Relaxed surfaces of La3InN (Pm-3m)

Miller indices refer to the conventional cell with roughly a = 5.1 Å. A slab's termination, or an adsorbate's site, needn't be the most stable one. Unless it was free, the lattice is the bulk crystal's, which may come from another functional.

A (221) slab (6 In, 18 La and 6 N atoms), relaxed in r2SCAN with the first 10 atoms held:
30
Lattice="7.2691 0 0 3.6345 10.9036 0 0 0 25.0634" pbc="T T F"
In 3.635 8.481 11.247
La 7.269 8.481 11.247
N 3.635 0 12.103
La 1.817 5.452 12.103
La 5.452 5.452 12.103
La 3.635 2.423 12.96
In 7.269 2.423 12.96
N 3.635 4.846 13.817
La 5.452 10.298 13.817
La 9.086 10.298 13.817
La 3.635 10.167 7.686
In 7.269 9.485 8.111
La 5.53 6.613 8.713
La 9.008 6.613 8.713
N 7.269 1.033 8.86
La 7.269 3.492 9.369
In 3.635 3.756 9.724
N 7.269 6.055 10.293
La 1.888 0.655 10.4
La 5.381 0.655 10.4
La 3.635 7.277 14.422
In 7.269 7.276 14.694
N 3.635 9.585 15.645
La 1.856 4.352 15.764
La 5.414 4.352 15.764
In 3.635 0.929 16.305
N 7.269 3.434 16.535
La 7.269 1.216 16.608
La 5.412 8.919 17.056
La 9.126 8.919 17.056

A (311) slab (14 In, 42 La and 14 N atoms), relaxed in r2SCAN:
70
Lattice="12.5904 0 0 -4.1968 13.9192 0 0 0 26.4884" pbc="T T F"
La 4.85 11.195 8.408
N 5.806 13.165 8.396
La 8.631 0.939 8.47
La 7.18 3.993 8.699
La 0.931 4.081 8.727
La 6.304 7.904 8.684
La -1.055 11.035 8.709
In 2.276 0.671 8.978
In 0.133 7.617 9.004
N 6.477 2.064 9.502
N 4.495 8.82 9.482
La 7.525 13.446 9.906
La 3.189 6.661 10.029
La 1.183 13.658 10.032
La 4.175 3.122 10.153
In 10.453 3.215 10.241
La 9.593 6.689 10.182
La 2.107 10.046 10.227
In 8.417 10.077 10.285
N 2.038 4.425 10.74
N 0.016 11.394 10.724
In 6.344 5.731 11.592
La 1.02 2.212 11.732
La -1.044 9.211 11.747
La -2.041 12.677 11.688
In 4.178 12.656 11.656
La 7.384 2.203 11.8
La 0.065 5.702 11.764
La 5.244 9.294 11.777
N 10.408 6.949 12.352
N 8.361 13.897 12.403
La 10.516 1.221 13.166
In 4.192 1.275 13.226
La 3.148 4.745 13.244
La 9.443 4.745 13.244
La 1.049 11.705 13.244
La 7.344 11.705 13.244
In 2.103 8.216 13.263
La 8.369 8.27 13.323
N 8.477 2.541 14.137
N 6.328 9.513 14.085
La 1.051 0.197 14.712
La 7.339 0.28 14.741
La 6.23 3.789 14.724
La -1.089 7.288 14.689
La 5.275 7.279 14.757
La 4.14 10.733 14.8
In -2.079 10.754 14.833
In -0.048 3.759 14.896
N 4.258 5.066 15.748
N 2.082 12.015 15.764
In 8.433 6.276 16.248
In 6.272 13.332 16.203
La 9.292 2.802 16.307
La 2.12 6.368 16.335
La -0.008 13.364 16.262
La 3.106 2.829 16.46
La 0.915 9.751 16.456
La 7.163 9.963 16.583
N 1.8 0.67 17.006
N -0.182 7.426 16.987
In 6.163 1.873 17.485
In 4.019 8.819 17.51
La -0.009 1.586 17.804
La 5.364 5.409 17.762
La -0.885 5.497 17.79
La 3.153 12.374 17.779
La -2.336 8.552 18.019
N 8.883 10.245 18.093
La -2.752 12.215 18.081

A (210) slab (12 In, 36 La and 12 N atoms), relaxed in r2SCAN:
60
Lattice="10.28 0 0 0 11.4934 0 0 0 29.4321" pbc="T T F"
La 2.551 1.006 8.052
In 10.227 6.937 8.264
La 9.952 10.347 8.884
La 5.404 10.554 8.902
La 7.816 4.405 9.048
N 2.697 10.589 9.03
La 2.51 4.691 9.07
N 7.691 10.252 9.293
La 2.564 8.228 9.886
La 7.626 7.972 10.109
In 0.127 2.295 10.208
In 5.026 2.305 10.173
N 7.684 5.532 11.032
N 2.581 5.744 11.093
La 7.742 0.172 11.294
La 5.123 5.664 11.31
La 0.005 5.784 11.301
La 2.573 0.001 11.406
In 0 9.209 12.341
In 5.155 9.23 12.341
La 2.558 3.437 12.49
La 7.732 3.445 12.538
La 7.703 6.891 13.529
La 2.578 6.983 13.453
La 5.146 1.162 13.646
N 7.71 1.17 13.646
La 0.006 1.161 13.697
N 2.572 1.181 13.659
La 7.722 10.319 14.649
In 5.141 4.601 14.678
In 0.001 4.594 14.754
La 2.582 10.369 14.783
La 5.146 8.033 15.735
La 0.006 8.033 15.787
N 2.57 8.025 15.786
N 7.712 8.013 15.773
La 2.563 2.304 15.903
La 7.718 2.212 15.98
La 2.592 5.75 16.894
La 7.698 5.757 16.942
In 0.015 11.458 17.091
In 5.14 11.48 17.091
La 7.713 9.193 18.026
La 5.145 3.411 18.131
La 10.263 3.531 18.122
La 2.602 9.023 18.138
N 7.721 3.451 18.339
N 2.544 3.662 18.401
In 5.267 6.9 19.224
La 2.486 1.223 19.324
In 10.166 6.89 19.259
La 7.704 0.967 19.546
N 2.551 10.436 20.139
La 7.65 4.504 20.362
La 2.676 4.789 20.384
N 7.837 10.1 20.402
La 0.264 10.134 20.53
La 4.812 10.341 20.548
In 5.087 2.258 21.168
La 7.691 8.189 21.38

A (221) slab (12 In, 36 La and 12 N atoms), relaxed in r2SCAN with the first 24 atoms held:
60
Lattice="7.2691 0 0 0 21.8072 0 0 0 25.92" pbc="T T F"
La 0 8.481 11.247
In 3.635 8.481 11.247
In 0 19.384 11.247
La 3.635 19.384 11.247
N 3.635 0 12.103
La 1.817 5.452 12.103
La 5.452 5.452 12.103
N 0 10.904 12.103
La 1.817 16.355 12.103
La 5.452 16.355 12.103
In 0 2.423 12.96
La 3.635 2.423 12.96
La 0 13.327 12.96
In 3.635 13.327 12.96
N 3.635 4.846 13.817
La 1.817 10.298 13.817
La 5.452 10.298 13.817
N 0 15.75 13.817
La 1.817 21.201 13.817
La 5.452 21.201 13.817
In 0 7.269 14.673
La 3.635 7.269 14.673
La 0 18.173 14.673
In 3.635 18.173 14.673
La 0 21.124 7.644
In 3.635 20.441 8.114
La 1.87 17.593 8.728
La 5.399 17.593 8.728
La 1.779 6.696 8.811
La 5.49 6.696 8.811
N 0 1.062 8.855
La 0 3.528 9.329
La 3.635 14.506 9.334
N 3.635 12.294 9.387
In 3.635 3.878 9.65
In 0 14.647 9.704
N 0 6.058 10.225
La 1.774 11.395 10.155
La 5.495 11.395 10.155
N 3.635 17.004 10.296
La 1.875 0.658 10.406
La 5.394 0.658 10.406
La 1.759 15.092 15.514
La 5.51 15.092 15.514
N 0 20.553 15.624
N 3.635 9.692 15.695
La 1.86 4.355 15.765
La 5.409 4.355 15.765
In 3.635 1.102 16.216
In 0 11.872 16.27
N 0 3.455 16.533
La 0 1.244 16.586
La 3.635 12.221 16.591
La 1.855 9.053 17.109
La 5.414 9.053 17.109
N 3.635 14.687 17.065
La 1.764 19.964 17.192
La 5.505 19.964 17.192
In 0 17.116 17.806
La 3.635 16.433 18.277
